Relaxed structures from a DFT study of the ligand transfer O* + SF4 → O-SF3* + F*, which hands F to a top Y atom (originally bonded to 5 O) on bare bixbyite Y2O3(111)

They can include metastable forms and reference structures, such as a clean host or a free molecule. Learned potentials proposed many of the starting structures, and made any amorphous part.

A slab (F4O72SY48), relaxed in r2SCAN+rVV10 with the first 40 atoms held:
125
Lattice="14.9658 0 0 -7.4829 12.9608 0 0 0 25" pbc="T T F"
O -0.028 6.558 6
O -1.793 9.699 6
O 1.81 9.658 6.001
O 3.585 6.307 6.317
O -3.818 6.697 6.316
O 0.222 12.912 6.317
O 9.199 3.11 6.449
O 7.665 6.412 6.45
O 10.955 0.029 6.457
O 5.573 3.434 6.451
O 2.027 3.454 6.459
O 9.457 9.473 6.458
Y -0.003 8.639 6.75
Y 7.278 2.026 6.811
Y 9.565 5.29 6.811
Y 5.596 5.64 6.811
Y -1.866 5.791 6.893
Y 3.394 8.45 6.894
Y -1.538 11.675 6.894
Y 11.103 2.109 7.04
Y 3.754 2.286 7.041
Y 1.62 5.534 7.039
Y 7.582 8.562 7.041
Y -3.504 8.785 7.039
Y 1.873 11.597 7.039
Y 0.318 2.337 7.259
Y -5.621 11.512 7.259
Y 5.294 12.068 7.259
O 1.976 0.774 7.368
O 13.301 1.325 7.368
O 7.161 10.857 7.368
O 5.379 0.816 7.641
O 11.563 4.25 7.64
O 5.496 7.889 7.642
O -0.355 4.382 7.806
O 3.86 10.463 7.806
O -3.515 11.071 7.805
O -1.696 7.598 8.076
O 1.743 7.694 8.076
O -0.058 10.624 8.076
O 7.559 2.286 8.973
O 5.68 5.282 8.994
O 9.2 5.416 8.986
O 10.992 1.902 9.21
O 3.633 2.484 9.218
O 7.807 8.548 9.231
O 2.033 12.153 9.346
O 0.283 2.102 9.431
O 2.014 5.132 9.359
O -4.041 8.645 9.373
O -5.798 11.653 9.447
O 5.515 12.158 9.432
Y 5.577 1.325 9.795
Y 13.136 1.413 9.824
Y 11.017 4.161 9.809
Y 7.175 10.665 9.833
Y 2.128 0.899 9.878
Y 5.809 7.45 9.85
Y -0.006 4.324 10.007
Y 7.484 4.311 10.012
Y -3.738 10.796 10.02
Y 3.744 10.819 10.004
Y 9.113 1.186 10.225
Y 3.951 4.488 10.238
Y 1.811 7.25 10.193
Y 9.4 7.3 10.217
Y -2.097 7.739 10.227
Y 0.304 10.941 10.19
O -0.284 6.494 10.641
O 1.982 9.491 10.557
O -1.677 9.936 10.608
O 12.941 3.501 10.662
O 5.441 9.47 10.676
O -3.438 12.944 10.687
O 7.148 0.071 10.823
O 11.345 6.157 10.826
O 3.915 6.716 10.9
O 5.786 3.2 11.055
O 9.282 3.372 11.061
O 7.363 6.324 11.14
O 13.23 0.936 11.952
O 1.721 1.112 12.009
O 7.543 10.976 11.955
O 0.351 4.175 12.164
O -3.969 10.518 12.235
O 3.648 11.15 12.221
O 9.481 0.748 12.391
O 3.572 4.348 12.41
O 9.592 7.813 12.413
O 1.599 7.468 12.519
O -1.934 7.843 12.713
Y 2.193 9.591 12.743
O 0.318 10.762 12.664
Y -1.856 10.074 12.786
Y -0.202 6.195 12.889
Y 7.404 0.053 12.995
Y -1.617 3.077 12.972
Y 11.293 6.347 13
Y 5.6 9.981 12.993
Y -3.997 12.823 12.994
Y 11.588 0.183 13.147
Y 3.45 6.491 13.127
Y 9.026 9.958 13.146
Y 9.39 2.994 13.225
Y 5.372 3.173 13.19
Y 7.843 6.693 13.225
Y 0.015 0.027 13.279
Y 1.845 2.981 13.294
O 3.98 8.556 13.543
O 7.318 2.212 13.611
O -1.996 5.147 13.568
O 9.437 5.212 13.601
O -1.975 12.14 13.552
O 11.386 2.324 13.712
O 7.279 8.702 13.721
O 3.808 1.918 13.781
O -5.693 11.909 14.038
O 5.686 11.926 14.021
O 0.009 2.087 14.056
O 5.801 5.404 14.058
F 1.719 5.362 14.222
F 4.431 6.306 15.626
S 5.744 5.345 15.652
F 6.985 6.394 15.722
F 5.677 5.613 17.329

A slab (F4O72SY48), relaxed in r2SCAN+rVV10 with the first 40 atoms held:
125
Lattice="14.9658 0 0 -7.4829 12.9608 0 0 0 25" pbc="T T F"
O -0.028 6.558 6
O -1.793 9.699 6
O 1.81 9.658 6.001
O 3.585 6.307 6.317
O -3.818 6.697 6.316
O 0.222 12.912 6.317
O 9.199 3.11 6.449
O 7.665 6.412 6.45
O 10.955 0.029 6.457
O 5.573 3.434 6.451
O 2.027 3.454 6.459
O 9.457 9.473 6.458
Y -0.003 8.639 6.75
Y 7.278 2.026 6.811
Y 9.565 5.29 6.811
Y 5.596 5.64 6.811
Y -1.866 5.791 6.893
Y 3.394 8.45 6.894
Y -1.538 11.675 6.894
Y 11.103 2.109 7.04
Y 3.754 2.286 7.041
Y 1.62 5.534 7.039
Y 7.582 8.562 7.041
Y -3.504 8.785 7.039
Y 1.873 11.597 7.039
Y 0.318 2.337 7.259
Y -5.621 11.512 7.259
Y 5.294 12.068 7.259
O 1.976 0.774 7.368
O 13.301 1.325 7.368
O 7.161 10.857 7.368
O 5.379 0.816 7.641
O 11.563 4.25 7.64
O 5.496 7.889 7.642
O -0.355 4.382 7.806
O 3.86 10.463 7.806
O -3.515 11.071 7.805
O -1.696 7.598 8.076
O 1.743 7.694 8.076
O -0.058 10.624 8.076
O 7.566 2.264 8.984
O 5.662 5.272 8.97
O 9.206 5.4 8.969
O 11.002 1.915 9.222
O 3.635 2.476 9.22
O 7.821 8.565 9.207
O -4.064 8.644 9.348
O 2.003 5.139 9.361
O -5.807 11.656 9.431
O 2.044 12.14 9.37
O 5.516 12.159 9.449
O 0.266 2.101 9.459
Y 2.138 0.878 9.834
Y 5.612 1.31 9.844
Y 11.005 4.171 9.796
Y 5.845 7.45 9.804
Y 7.175 10.662 9.818
Y 13.094 1.385 9.912
Y 0.009 4.331 9.992
Y 7.462 4.32 9.981
Y -3.759 10.793 10.008
Y 3.736 10.779 10.009
Y 3.939 4.474 10.222
Y 1.831 7.269 10.224
Y 9.374 7.294 10.223
Y -2.153 7.758 10.189
Y 0.297 10.917 10.211
Y 9.131 1.182 10.255
O -0.29 6.535 10.605
O 1.997 9.46 10.636
O -1.732 9.932 10.552
O -2.004 3.521 10.677
O 5.465 9.448 10.653
O -3.435 12.938 10.683
O 11.325 6.146 10.82
O 3.957 6.736 10.827
O 7.227 0.069 10.91
O 5.752 3.238 11.047
O 7.4 6.348 11.047
O 9.246 3.411 11.056
O 7.55 10.979 11.942
O 1.677 1.04 11.96
O 12.996 1.022 12.118
O 0.347 4.244 12.23
O -3.992 10.542 12.227
O 3.703 11.11 12.188
O 9.612 0.964 12.438
O 3.382 4.37 12.391
O 9.583 7.82 12.39
O 0.207 10.629 12.489
O 1.642 7.342 12.709
O -2.005 7.843 12.671
Y -1.89 10.072 12.747
Y -0.326 6.334 12.776
Y -1.492 3.138 12.906
Y 2.181 9.652 12.889
Y 11.195 6.353 12.99
Y 3.825 6.542 12.999
Y 5.635 9.947 12.956
Y -3.951 12.804 13.001
Y 9.021 9.933 13.144
Y 0.09 12.859 13.135
Y 1.884 2.828 13.153
Y 9.154 3.036 13.189
Y 5.369 3.332 13.209
Y 7.665 6.609 13.215
Y 7.453 12.942 13.286
Y 3.926 12.875 13.394
O -2.046 5.144 13.532
O 7.254 2.181 13.551
O 9.364 5.197 13.585
O 5.75 5.511 13.571
O 4.012 8.607 13.559
O -1.917 12.121 13.568
O 3.801 1.929 13.737
O 7.277 8.672 13.714
O 0.02 2.082 14.044
O 5.723 11.84 14.039
O -5.701 11.917 14.025
F 1.932 11.701 14.167
O 11.438 2.612 14.277
F 10.922 0.646 15.534
S 11.287 2.516 15.76
F 9.68 2.622 15.904
F 11.385 4.126 16.079
